Relaxed surfaces of SmNiH4 (Cmcm)

Miller indices refer to the conventional cell with roughly a = 3.7 Å, b = 11.4 Å, c = 4.7 Å. A slab's termination, or an adsorbate's site, needn't be the most stable one. Unless it was free, the lattice is the bulk crystal's, which may come from another functional.

A (010) slab (16 H, 4 Ni and 4 Sm atoms), relaxed in r2SCAN:
24
Lattice="3.713 0 0 0 4.7649 0 0 0 25.7095" pbc="T T F"
H 0 2.402 7.7
H 0 4.746 7.7
Sm 1.857 3.574 8.542
Ni 0 1.191 8.771
H 1.857 1.191 8.906
H 0 2.387 9.906
H 0 4.76 9.906
H 1.857 3.574 10.918
Ni 0 3.574 11.026
Sm 1.857 1.191 11.5
H 0 2.413 12.156
H 0 4.734 12.156
H 1.857 0.031 13.554
H 1.857 2.352 13.554
Sm 0 3.574 14.21
Ni 1.857 1.191 14.683
H 0 1.191 14.792
H 1.857 0.005 15.803
H 1.857 2.378 15.803
H 0 3.574 16.803
Ni 1.857 3.574 16.939
Sm 0 1.191 17.168
H 1.857 0.019 18.009
H 1.857 2.363 18.009

A (111) slab (64 H, 16 Ni and 16 Sm atoms), relaxed in r2SCAN:
96
Lattice="6.1089 0 0 -2.2568 11.8689 0 0 0 26.8211" pbc="T T F"
H 0.514 0.813 8.024
H 1.343 6.887 8.094
H 2.683 0.976 8.198
H 5.273 2.492 8.296
H 4.204 8.348 8.299
H 3.379 4.241 8.439
H 2.287 10.181 8.48
Sm 1.439 2.97 8.847
Ni 1.568 0.09 8.888
H -0.644 4.837 8.94
Sm 0.338 8.885 8.873
Ni 0.451 5.999 9.07
H -1.694 10.705 9.09
Ni 4.562 3.533 9.3
Ni 3.446 9.391 9.304
Sm 4.678 0.472 9.391
Sm 3.469 6.372 9.407
H 0.397 11.131 9.644
H 1.577 5.076 9.724
H 3.506 2.516 9.933
H 2.339 8.403 9.94
H -0.314 6.994 10.135
H 0.932 1.107 10.229
H -0.557 2.983 10.539
H 4.391 8.908 10.572
H 1.56 3.292 11.1
H 0.413 9.246 11.092
H 4.019 4.904 11.223
H 2.889 10.858 11.213
H 3.454 0.623 11.407
H 2.326 6.548 11.448
Ni 0.479 2.191 11.529
Ni -0.692 8.181 11.613
Sm 0.325 5.223 11.681
Sm -0.796 11.167 11.667
H 5.514 1.128 12.061
H 4.386 7.059 12.118
Sm 3.534 2.781 12.266
Sm 2.395 8.726 12.252
Ni 3.383 5.841 12.431
Ni 2.249 11.787 12.407
H 1.528 1.479 12.538
H 0.4 7.417 12.527
H 2.318 4.691 12.847
H 1.18 10.635 12.822
H -0.21 3.287 13.034
H -1.313 9.203 12.987
H 4.41 5.07 13.427
H 3.294 11.016 13.394
H 4.062 0.93 13.787
H 2.908 6.883 13.834
H 0.415 5.451 13.999
H -0.723 11.395 13.974
H 2.324 2.738 14.283
H 1.195 8.669 14.294
Ni -0.654 4.3 14.414
Ni -1.787 10.245 14.39
Sm 0.318 1.436 14.555
Sm -0.8 7.361 14.569
H 3.318 9.027 14.703
H 4.448 3.089 14.76
Sm 1.271 10.863 15.14
Sm 2.392 4.919 15.154
Ni 2.287 7.905 15.208
Ni 3.373 2.026 15.293
H 0.398 3.594 15.414
H -0.73 9.538 15.373
H 4.815 5.228 15.608
H 3.685 11.183 15.598
H 2.292 0.925 15.721
H 1.182 6.84 15.729
H 3.314 7.179 16.249
H 4.409 1.234 16.282
H 2.92 3.11 16.592
H 1.909 9.092 16.686
H 0.347 1.701 16.889
H -0.743 7.683 16.881
H 0.018 11.01 17.097
H 1.198 4.955 17.177
Sm 5.283 3.745 17.43
Sm 4.235 9.714 17.414
Ni 5.4 0.684 17.521
Ni 4.258 6.695 17.517
H 3.289 5.381 17.731
Ni 1.145 10.087 17.751
Ni 2.284 4.128 17.933
Sm 1.258 7.201 17.948
H 2.239 11.249 17.881
Sm 2.413 1.247 17.974
H -0.691 5.905 18.341
H -1.784 11.845 18.382
H 4.688 1.725 18.525
H 3.5 7.738 18.523
H 1.169 3.241 18.623
H 0.252 9.199 18.727
H 3.338 3.404 18.797

A (101) slab (64 H, 16 Ni and 16 Sm atoms), relaxed in r2SCAN:
96
Lattice="6.0408 0 0 0 11.64 0 0 0 27.1752" pbc="T T F"
H 3.215 2.057 7.672
H 0.191 3.577 7.678
H 5.974 5.735 8.042
H 1.238 10.825 8.499
Sm 1.043 1.51 8.582
Sm 4.097 4.223 8.559
Ni 0.857 4.643 8.666
H 4.002 6.622 8.692
Ni 3.941 1.234 8.846
H 4.946 11.6 8.912
H 5.089 9.385 8.987
H 2.072 8.051 9.108
H 1.9 3.614 9.186
H 1.868 5.772 9.227
H 5.055 2.276 9.28
Ni -0.001 10.557 9.549
Sm 5.978 7.393 9.777
Ni 2.909 6.889 9.857
Sm 3.026 10.081 9.853
H 2.845 0.895 10.004
H 5.81 4.738 10.086
H 0.764 9.508 10.483
H 0.682 0.03 10.625
H 3.864 8.021 10.579
H 0.786 2.23 10.715
H 3.792 3.621 10.719
H 3.754 5.798 10.728
H 1.808 6.843 11.215
Sm 1.703 4.29 11.445
Ni 1.588 1.099 11.488
Sm 4.699 1.551 11.467
Ni 4.723 4.719 11.454
H 4.543 10.765 11.587
H 5.714 8.026 12.01
H 2.632 9.456 12.05
H 2.487 0.007 12.234
H 2.576 2.203 12.168
H 5.638 3.615 12.204
H 5.657 5.816 12.162
Sm 0.505 10.111 12.738
Ni 0.552 6.934 12.799
Sm 3.589 7.384 12.777
H 0.498 1.006 12.92
H 3.586 4.806 12.916
Ni 3.513 10.575 12.85
H 1.57 5.853 13.466
H 1.47 8.063 13.467
H 4.455 9.433 13.517
H 4.403 0.033 13.709
H 4.503 2.243 13.708
H 1.517 3.613 13.659
Ni 2.46 4.755 14.325
H 5.475 6.826 14.256
H 2.387 10.626 14.259
Ni 5.421 1.114 14.376
Sm 2.384 1.564 14.398
Sm 5.468 4.291 14.437
H 3.486 5.827 14.941
H 3.397 8.023 15.008
H 0.335 9.435 14.971
H 0.316 11.636 15.014
H 3.341 3.636 15.125
H 0.259 2.206 15.165
H 1.43 4.945 15.589
Ni 4.385 6.919 15.688
Sm 1.273 7.371 15.708
Sm 4.27 10.11 15.73
Ni 1.25 10.539 15.721
H 4.165 1.023 15.96
H 2.218 11.618 16.447
H 5.187 8.05 16.46
H 2.181 9.441 16.456
H 2.109 2.201 16.596
H 5.291 5.85 16.55
H 5.209 3.688 16.692
H 0.163 10.558 17.089
H 3.128 6.715 17.171
Ni 3.064 1.069 17.318
Sm 2.946 4.261 17.322
Sm 6.035 1.573 17.399
Ni 5.973 4.737 17.626
H 0.918 8.096 17.895
H 4.105 11.592 17.948
H 4.072 9.433 17.989
H 3.901 2.231 18.067
H 0.884 3.565 18.189
H 1.027 5.78 18.263
Ni 2.032 7.054 18.329
H 1.971 0.802 18.483
Ni 5.116 10.463 18.509
Sm 4.93 7.33 18.593
Sm 1.876 10.043 18.617
H 4.735 5.005 18.676
H 6.04 11.555 19.133
H 2.758 7.877 19.503
H 5.782 9.397 19.497
